Cs3NbAl2C3 (P-62m)

The formula and the starting structure were drawn at random, so another structure may well be more stable.

Method
Structure relaxed by PBE in the program GPAW. Also run on that structure: r2SCAN (GPAW). Relaxed separately: the machine-learned potential SevenNet-l3i5.

Computing times, on virtual CPUs of a shared server
Method | k-points | One run
PBE (GPAW) | 5×5×4 | 72 s on 2 CPUs
r2SCAN (GPAW) | 5×5×4 | 2.8 min on 2 CPUs
SevenNet-l3i5 | n/a | under 1 s on 1 CPU
One run is the wall time to compute the 9-atom cell from scratch, at fixed geometry with those k-points, plus any analysis of its bands, orbitals and charges, which differs between methods.

The formation energy's elemental references include diamond-cubic C.

Structure
The crystal is hexagonal (P-62m). Its primitive cell in extended XYZ format, in Å:
9
Lattice="5.3536 3.0909 0 -5.3536 3.0909 0 0 0 6.2351" pbc="T T T"
C 0 2.092 0
C 3.542 2.045 0
C -3.542 2.045 0
Al -1.785 3.091 0
Al 1.785 3.091 0
Nb 0 0 0
Cs 0 4.116 3.118
Cs -1.789 1.033 3.118
Cs 1.789 1.033 3.118

Nb has 3 C at 2.09 Å; Al has 3 C at 2.05 Å.

Properties
Property | PBE | SevenNet-l3i5 | r2SCAN
Band gap (eV) | 0.00 | n/a | 0.13
Formation energy (eV/atom) | 0.515 | 0.395 | n/a
Volume per atom (Å³) | 22.93 | 22.54 | n/a
Bulk modulus (GPa) | 51 | n/a | n/a
Highest TO phonon at Γ (cm⁻¹) | 658 | 740 | n/a

It has no band gap in PBE.

Stability
At 0 K, PBE finds it unstable, with imaginary vibration at the zone centre (down to 45i cm⁻¹). In PBE it is unstable against its elements.